Relaxed structures from a DFT study of the reaction TiCl3* → TiCl2* + Cl* (further dissociation; following TiCl4 → TiCl3* + Cl*; the grafted Ti is bonded to three Ir of the surface) on bare Ir(111)

They can include metastable forms and reference structures, such as a clean host or a free molecule. Learned potentials proposed many of the starting structures, and made any amorphous part.

A slab (Cl4Ir64Ti), relaxed in r2SCAN+rVV10 with the first 32 atoms held:
69
Lattice="10.8437 0 0 -5.4218 9.3909 0 0 0 22.5" pbc="T T F"
Ir 0 1.565 6
Ir 2.711 1.565 6
Ir 5.422 1.565 6
Ir 8.133 1.565 6
Ir -1.355 3.913 6
Ir 1.355 3.913 6
Ir 4.066 3.913 6
Ir 6.777 3.913 6
Ir -2.711 6.261 6
Ir 0 6.261 6
Ir 2.711 6.261 6
Ir 5.422 6.261 6
Ir -4.066 8.608 6
Ir -1.355 8.608 6
Ir 1.355 8.608 6
Ir 4.066 8.608 6
Ir 1.355 0.783 8.213
Ir 4.066 0.783 8.213
Ir 6.777 0.783 8.213
Ir 9.488 0.783 8.213
Ir 0 3.13 8.213
Ir 2.711 3.13 8.213
Ir 5.422 3.13 8.213
Ir 8.133 3.13 8.213
Ir -1.356 5.478 8.213
Ir 1.355 5.478 8.213
Ir 4.066 5.478 8.213
Ir 6.777 5.478 8.213
Ir -2.711 7.826 8.213
Ir 0 7.826 8.213
Ir 2.711 7.826 8.213
Ir 5.422 7.826 8.213
Ir 2.716 0.011 10.444
Ir 10.841 0 10.378
Ir 4.062 2.345 10.382
Ir 6.776 2.348 10.377
Ir -1.356 2.356 10.38
Ir 1.353 2.354 10.385
Ir -2.71 4.709 10.395
Ir 0.009 4.69 10.409
Ir 2.704 4.697 10.385
Ir 5.398 4.688 10.415
Ir -4.054 7.043 10.403
Ir -1.362 7.048 10.436
Ir 1.344 7.047 10.376
Ir 4.056 7.044 10.383
Ir -0.009 9.383 10.397
Ir 2.7 9.386 10.38
Ir 5.462 1.576 12.545
Ir 6.774 3.889 12.55
Ir -0.036 1.545 12.556
Ir 2.694 1.546 12.576
Ir 8.135 1.565 12.561
Ir -1.359 3.882 12.559
Ir 1.319 3.934 12.583
Ir 4.102 3.94 12.589
Ir 0.036 6.247 12.644
Ir 2.71 6.294 12.557
Ir 5.403 6.276 12.555
Ir -4.106 8.616 12.56
Ir 1.387 8.617 12.559
Ir 4.067 8.612 12.564
Ir -2.757 6.235 12.668
Ir -1.352 8.654 12.674
Cl 2.703 3.128 14.493
Ti -0.844 6.725 14.781
Cl -2.971 5.932 15.127
Cl -1.148 8.975 15.128
Cl 0.494 5.907 16.33

A slab (Cl4Ir64Ti), relaxed in r2SCAN+rVV10 with the first 32 atoms held:
69
Lattice="10.8437 0 0 -5.4218 9.3909 0 0 0 22.5" pbc="T T F"
Ir 0 1.565 6
Ir 2.711 1.565 6
Ir 5.422 1.565 6
Ir 8.133 1.565 6
Ir -1.355 3.913 6
Ir 1.355 3.913 6
Ir 4.066 3.913 6
Ir 6.777 3.913 6
Ir -2.711 6.261 6
Ir 0 6.261 6
Ir 2.711 6.261 6
Ir 5.422 6.261 6
Ir -4.066 8.608 6
Ir -1.355 8.608 6
Ir 1.355 8.608 6
Ir 4.066 8.608 6
Ir 1.355 0.783 8.213
Ir 4.066 0.783 8.213
Ir 6.777 0.783 8.213
Ir 9.488 0.783 8.213
Ir 0 3.13 8.213
Ir 2.711 3.13 8.213
Ir 5.422 3.13 8.213
Ir 8.133 3.13 8.213
Ir -1.356 5.478 8.213
Ir 1.355 5.478 8.213
Ir 4.066 5.478 8.213
Ir 6.777 5.478 8.213
Ir -2.711 7.826 8.213
Ir 0 7.826 8.213
Ir 2.711 7.826 8.213
Ir 5.422 7.826 8.213
Ir 0.001 0.009 10.382
Ir 2.707 0.005 10.383
Ir 8.131 0.002 10.379
Ir -1.334 2.35 10.433
Ir 4.035 2.34 10.418
Ir 1.348 2.355 10.381
Ir 6.776 2.353 10.375
Ir -2.696 4.694 10.406
Ir -0.004 4.703 10.443
Ir 2.701 4.705 10.372
Ir 5.413 4.695 10.383
Ir -1.35 7.033 10.403
Ir 1.345 7.037 10.401
Ir 4.057 7.04 10.38
Ir -4.069 7.07 10.413
Ir -0.004 9.389 10.377
Ir -1.338 8.617 12.545
Ir 1.363 8.641 12.549
Ir 8.103 1.55 12.551
Ir -0.029 1.553 12.574
Ir 2.75 1.591 12.59
Ir 5.428 1.57 12.561
Ir 1.397 3.918 12.635
Ir 4.074 3.923 12.565
Ir 6.753 3.912 12.553
Ir -2.738 6.264 12.556
Ir 2.742 6.264 12.563
Ir 5.416 6.252 12.563
Ir -4.071 8.556 12.592
Ir 4.035 8.591 12.554
Ir -1.412 3.898 12.677
Ir 0 6.318 12.682
Cl 1.361 0.711 14.497
Ti 0.536 4.487 14.768
Cl -1.546 3.596 15.138
Cl 0.127 6.722 15.12
Cl 1.933 3.819 16.338

A slab (Cl4Ir64Ti), relaxed in r2SCAN+rVV10 with the first 32 atoms held:
69
Lattice="10.8437 0 0 -5.4218 9.3909 0 0 0 22.5" pbc="T T F"
Ir 0 1.565 6
Ir 2.711 1.565 6
Ir 5.422 1.565 6
Ir 8.133 1.565 6
Ir -1.355 3.913 6
Ir 1.355 3.913 6
Ir 4.066 3.913 6
Ir 6.777 3.913 6
Ir -2.711 6.261 6
Ir 0 6.261 6
Ir 2.711 6.261 6
Ir 5.422 6.261 6
Ir -4.066 8.608 6
Ir -1.355 8.608 6
Ir 1.355 8.608 6
Ir 4.066 8.608 6
Ir 1.355 0.783 8.213
Ir 4.066 0.783 8.213
Ir 6.777 0.783 8.213
Ir 9.488 0.783 8.213
Ir 0 3.13 8.213
Ir 2.711 3.13 8.213
Ir 5.422 3.13 8.213
Ir 8.133 3.13 8.213
Ir -1.356 5.478 8.213
Ir 1.355 5.478 8.213
Ir 4.066 5.478 8.213
Ir 6.777 5.478 8.213
Ir -2.711 7.826 8.213
Ir 0 7.826 8.213
Ir 2.711 7.826 8.213
Ir 5.422 7.826 8.213
Ir 2.713 0.021 10.412
Ir 10.839 0.002 10.379
Ir 4.062 2.347 10.377
Ir 6.777 2.347 10.377
Ir -1.355 2.355 10.385
Ir 1.353 2.356 10.382
Ir -2.707 4.7 10.378
Ir 0.027 4.69 10.412
Ir 2.707 4.709 10.41
Ir 5.394 4.687 10.413
Ir -4.063 7.041 10.383
Ir -1.35 7.05 10.37
Ir 1.359 7.05 10.442
Ir 4.055 7.048 10.399
Ir 0.002 9.387 10.394
Ir 2.696 9.379 10.411
Ir 5.447 1.582 12.539
Ir -0.027 1.549 12.555
Ir 2.711 1.512 12.585
Ir 8.144 1.588 12.557
Ir -1.371 3.918 12.565
Ir 1.311 3.906 12.589
Ir 4.126 3.917 12.579
Ir 6.797 3.918 12.56
Ir -0.051 6.25 12.645
Ir -2.709 6.258 12.561
Ir 5.456 6.269 12.554
Ir -4.073 8.6 12.562
Ir -1.386 8.598 12.551
Ir 4.095 8.629 12.556
Ir 2.759 6.266 12.678
Ir 1.358 8.665 12.667
Cl 2.715 3.011 14.488
Ti 0.87 6.715 14.777
Cl 3.089 6.202 15.113
Cl 1.027 8.977 15.128
Cl -0.328 5.738 16.343

A slab (Cl4Ir64Ti), relaxed in r2SCAN+rVV10 with the first 32 atoms held:
69
Lattice="10.8437 0 0 -5.4218 9.3909 0 0 0 22.5" pbc="T T F"
Ir 0 1.565 6
Ir 2.711 1.565 6
Ir 5.422 1.565 6
Ir 8.133 1.565 6
Ir -1.356 3.913 6
Ir 1.356 3.913 6
Ir 4.066 3.913 6
Ir 6.777 3.913 6
Ir -2.711 6.261 6
Ir 0 6.261 6
Ir 2.711 6.261 6
Ir 5.422 6.261 6
Ir -4.066 8.608 6
Ir -1.356 8.608 6
Ir 1.356 8.608 6
Ir 4.066 8.608 6
Ir 1.356 0.783 8.214
Ir 4.066 0.783 8.214
Ir 6.777 0.783 8.214
Ir 9.488 0.783 8.214
Ir 0 3.13 8.214
Ir 2.711 3.13 8.214
Ir 5.422 3.13 8.214
Ir 8.133 3.13 8.214
Ir -1.356 5.478 8.214
Ir 1.356 5.478 8.214
Ir 4.066 5.478 8.214
Ir 6.777 5.478 8.214
Ir -2.711 7.826 8.214
Ir 0 7.826 8.214
Ir 2.711 7.826 8.214
Ir 5.422 7.826 8.214
Ir -0.002 0.004 10.382
Ir 4.038 2.336 10.413
Ir 6.779 2.349 10.376
Ir -1.333 2.351 10.441
Ir 1.349 2.362 10.414
Ir -2.702 4.694 10.398
Ir 0.001 4.694 10.44
Ir 2.7 4.698 10.397
Ir 5.419 4.696 10.376
Ir -1.357 7.034 10.376
Ir 1.353 7.037 10.375
Ir 4.055 7.044 10.38
Ir -4.062 7.069 10.414
Ir -2.707 9.385 10.386
Ir -0.003 9.386 10.381
Ir 2.705 9.39 10.385
Ir 6.75 3.907 12.546
Ir 8.107 1.546 12.556
Ir -0.036 1.553 12.582
Ir 2.763 1.572 12.582
Ir 5.434 1.562 12.561
Ir 4.101 3.917 12.551
Ir 5.417 6.248 12.561
Ir -2.726 6.273 12.558
Ir 0 6.311 12.643
Ir 2.733 6.287 12.555
Ir -4.072 8.556 12.59
Ir -1.324 8.597 12.559
Ir 1.353 8.611 12.565
Ir 4.038 8.589 12.556
Ir -1.413 3.893 12.68
Ir 1.403 3.917 12.661
Cl 1.344 0.72 14.486
Ti -0.054 5.338 14.786
Cl -1.756 3.831 15.128
Cl 1.785 4.018 15.129
Cl -0.169 6.906 16.328

A slab (Cl4Ir64Ti), relaxed in r2SCAN+rVV10 with the first 32 atoms held:
69
Lattice="10.8437 0 0 -5.4218 9.3909 0 0 0 22.5" pbc="T T F"
Ir 0 1.565 6
Ir 2.711 1.565 6
Ir 5.422 1.565 6
Ir 8.133 1.565 6
Ir -1.356 3.913 6
Ir 1.356 3.913 6
Ir 4.066 3.913 6
Ir 6.777 3.913 6
Ir -2.711 6.261 6
Ir 0 6.261 6
Ir 2.711 6.261 6
Ir 5.422 6.261 6
Ir -4.066 8.608 6
Ir -1.356 8.608 6
Ir 1.356 8.608 6
Ir 4.066 8.608 6
Ir 1.356 0.783 8.214
Ir 4.066 0.783 8.214
Ir 6.777 0.783 8.214
Ir 9.488 0.783 8.214
Ir 0 3.13 8.214
Ir 2.711 3.13 8.214
Ir 5.422 3.13 8.214
Ir 8.133 3.13 8.214
Ir -1.356 5.478 8.214
Ir 1.356 5.478 8.214
Ir 4.066 5.478 8.214
Ir 6.777 5.478 8.214
Ir -2.711 7.826 8.214
Ir 0 7.826 8.214
Ir 2.711 7.826 8.214
Ir 5.422 7.826 8.214
Ir 0 0.008 10.384
Ir 2.711 -0.001 10.391
Ir 5.42 0.024 10.413
Ir 1.349 2.347 10.375
Ir 4.04 2.339 10.421
Ir -1.334 2.353 10.439
Ir 6.778 2.351 10.378
Ir -0.004 4.699 10.408
Ir 2.723 4.692 10.411
Ir 5.417 4.695 10.383
Ir 8.123 4.681 10.438
Ir -1.365 7.038 10.365
Ir 1.35 7.036 10.376
Ir 4.056 7.041 10.383
Ir -4.065 7.071 10.419
Ir 2.707 9.389 10.383
Ir 5.43 1.517 12.587
Ir 8.139 1.533 12.554
Ir -0.027 1.565 12.576
Ir 2.715 1.574 12.579
Ir 1.395 3.911 12.635
Ir 4.045 3.946 12.586
Ir 6.793 3.933 12.576
Ir -2.709 6.279 12.559
Ir 0.005 6.327 12.643
Ir 2.719 6.279 12.578
Ir 5.414 6.289 12.558
Ir -4.064 8.56 12.596
Ir -1.328 8.578 12.562
Ir 1.363 8.609 12.566
Ir 4.038 8.59 12.558
Ir -1.388 3.902 12.665
Cl 1.379 0.746 14.513
Cl 5.43 3.153 14.499
Ti 0.53 5.001 14.591
Cl -1.403 3.878 15.18
Cl 1.984 5.743 16.094

A slab (Cl4Ir64Ti), relaxed in r2SCAN+rVV10 with the first 32 atoms held:
69
Lattice="10.8437 0 0 -5.4218 9.3909 0 0 0 22.5" pbc="T T F"
Ir 0 1.565 6
Ir 2.711 1.565 6
Ir 5.422 1.565 6
Ir 8.133 1.565 6
Ir -1.356 3.913 6
Ir 1.356 3.913 6
Ir 4.066 3.913 6
Ir 6.777 3.913 6
Ir -2.711 6.261 6
Ir 0 6.261 6
Ir 2.711 6.261 6
Ir 5.422 6.261 6
Ir -4.066 8.608 6
Ir -1.356 8.608 6
Ir 1.356 8.608 6
Ir 4.066 8.608 6
Ir 1.356 0.783 8.214
Ir 4.066 0.783 8.214
Ir 6.777 0.783 8.214
Ir 9.488 0.783 8.214
Ir 0 3.13 8.214
Ir 2.711 3.13 8.214
Ir 5.422 3.13 8.214
Ir 8.133 3.13 8.214
Ir -1.356 5.478 8.214
Ir 1.356 5.478 8.214
Ir 4.066 5.478 8.214
Ir 6.777 5.478 8.214
Ir -2.711 7.826 8.214
Ir 0 7.826 8.214
Ir 2.711 7.826 8.214
Ir 5.422 7.826 8.214
Ir 8.129 0.003 10.391
Ir -1.329 2.332 10.397
Ir 4.037 2.337 10.409
Ir 1.351 2.364 10.41
Ir 6.778 2.351 10.377
Ir -2.705 4.702 10.379
Ir -0.003 4.696 10.413
Ir 2.692 4.72 10.441
Ir 5.424 4.694 10.382
Ir -1.361 7.035 10.377
Ir 1.359 7.042 10.375
Ir 4.06 7.044 10.382
Ir -4.061 7.066 10.414
Ir -2.709 9.386 10.38
Ir 0.019 9.376 10.416
Ir 5.398 9.384 10.42
Ir -0.045 1.581 12.577
Ir 2.759 1.578 12.582
Ir 5.428 1.578 12.561
Ir 8.116 1.607 12.56
Ir 4.094 3.912 12.56
Ir 6.764 3.909 12.563
Ir 2.728 6.243 12.576
Ir 5.446 6.232 12.557
Ir -2.723 6.26 12.577
Ir -0.027 6.317 12.633
Ir -4.057 8.56 12.588
Ir -1.342 8.607 12.56
Ir 1.314 8.633 12.59
Ir 4.075 8.615 12.576
Ir -1.428 3.89 12.653
Ir 1.38 3.917 12.657
Cl 1.384 0.709 14.488
Cl 2.77 7.842 14.515
Ti -0.562 5.046 14.589
Cl 1.405 3.999 15.182
Cl -1.97 5.922 16.065

A slab (Cl4Ir64Ti), relaxed in r2SCAN+rVV10 with the first 32 atoms held:
69
Lattice="10.8437 0 0 -5.4218 9.3909 0 0 0 22.5" pbc="T T F"
Ir 0 1.565 6
Ir 2.711 1.565 6
Ir 5.422 1.565 6
Ir 8.133 1.565 6
Ir -1.356 3.913 6
Ir 1.356 3.913 6
Ir 4.066 3.913 6
Ir 6.777 3.913 6
Ir -2.711 6.261 6
Ir 0 6.261 6
Ir 2.711 6.261 6
Ir 5.422 6.261 6
Ir -4.066 8.608 6
Ir -1.356 8.608 6
Ir 1.356 8.608 6
Ir 4.066 8.608 6
Ir 1.356 0.783 8.214
Ir 4.066 0.783 8.214
Ir 6.777 0.783 8.214
Ir 9.488 0.783 8.214
Ir 0 3.13 8.214
Ir 2.711 3.13 8.214
Ir 5.422 3.13 8.214
Ir 8.133 3.13 8.214
Ir -1.356 5.478 8.214
Ir 1.356 5.478 8.214
Ir 4.066 5.478 8.214
Ir 6.777 5.478 8.214
Ir -2.711 7.826 8.214
Ir 0 7.826 8.214
Ir 2.711 7.826 8.214
Ir 5.422 7.826 8.214
Ir -0.002 0.006 10.388
Ir 2.708 0.004 10.397
Ir 5.413 0.001 10.376
Ir 1.347 2.349 10.381
Ir -1.334 2.353 10.44
Ir 6.774 2.35 10.374
Ir -2.701 4.695 10.4
Ir -0.004 4.698 10.416
Ir 2.705 4.701 10.392
Ir 5.413 4.697 10.384
Ir -1.372 7.042 10.364
Ir 1.356 7.033 10.378
Ir 4.061 7.037 10.395
Ir 2.705 9.388 10.384
Ir 4.032 2.363 10.454
Ir 6.757 7.061 10.451
Ir 6.798 3.882 12.533
Ir 5.435 1.55 12.56
Ir 8.113 1.544 12.559
Ir -0.029 1.565 12.58
Ir 2.738 1.586 12.598
Ir 1.399 3.913 12.647
Ir 4.096 3.902 12.618
Ir -2.701 6.276 12.554
Ir -0.007 6.334 12.647
Ir 2.676 6.297 12.558
Ir 5.439 6.253 12.612
Ir -4.064 8.571 12.597
Ir -1.323 8.593 12.561
Ir 1.35 8.624 12.565
Ir 4.033 8.604 12.557
Ir -1.394 3.898 12.665
Cl 1.364 0.737 14.515
Ti 0.458 4.997 14.594
Cl 4.783 5.101 14.634
Cl -1.473 3.87 15.165
Cl 1.689 5.801 16.247

A slab (Cl4Ir64Ti), relaxed in r2SCAN+rVV10 with the first 32 atoms held:
69
Lattice="10.8437 0 0 -5.4218 9.3909 0 0 0 22.5" pbc="T T F"
Ir 0 1.565 6
Ir 2.711 1.565 6
Ir 5.422 1.565 6
Ir 8.133 1.565 6
Ir -1.356 3.913 6
Ir 1.356 3.913 6
Ir 4.066 3.913 6
Ir 6.777 3.913 6
Ir -2.711 6.261 6
Ir 0 6.261 6
Ir 2.711 6.261 6
Ir 5.422 6.261 6
Ir -4.066 8.608 6
Ir -1.356 8.608 6
Ir 1.356 8.608 6
Ir 4.066 8.608 6
Ir 1.356 0.783 8.214
Ir 4.066 0.783 8.214
Ir 6.777 0.783 8.214
Ir 9.488 0.783 8.214
Ir 0 3.13 8.214
Ir 2.711 3.13 8.214
Ir 5.422 3.13 8.214
Ir 8.133 3.13 8.214
Ir -1.356 5.478 8.214
Ir 1.356 5.478 8.214
Ir 4.066 5.478 8.214
Ir 6.777 5.478 8.214
Ir -2.711 7.826 8.214
Ir 0 7.826 8.214
Ir 2.711 7.826 8.214
Ir 5.422 7.826 8.214
Ir -0.003 0.007 10.385
Ir 5.42 0.024 10.413
Ir 8.129 0.003 10.39
Ir -1.332 2.331 10.398
Ir 4.042 2.339 10.417
Ir 1.35 2.361 10.41
Ir 6.778 2.351 10.378
Ir -0.001 4.698 10.408
Ir 2.713 4.687 10.439
Ir 5.423 4.695 10.385
Ir 8.115 4.689 10.413
Ir -1.356 7.033 10.375
Ir 1.361 7.043 10.363
Ir 4.058 7.045 10.381
Ir -4.063 7.066 10.417
Ir -2.71 9.384 10.384
Ir 5.435 1.52 12.586
Ir -0.047 1.571 12.577
Ir 2.727 1.557 12.571
Ir 8.148 1.556 12.561
Ir 4.052 3.947 12.579
Ir 6.801 3.931 12.583
Ir -2.715 6.271 12.577
Ir 0 6.33 12.641
Ir 2.715 6.292 12.558
Ir 5.412 6.291 12.556
Ir -4.068 8.561 12.591
Ir -1.332 8.594 12.559
Ir 1.357 8.597 12.567
Ir 4.036 8.594 12.559
Ir -1.409 3.889 12.652
Ir 1.375 3.926 12.655
Cl 1.397 0.702 14.496
Cl 5.424 3.155 14.499
Ti -0.548 5.036 14.588
Cl 1.417 3.987 15.183
Cl -2.018 5.859 16.037
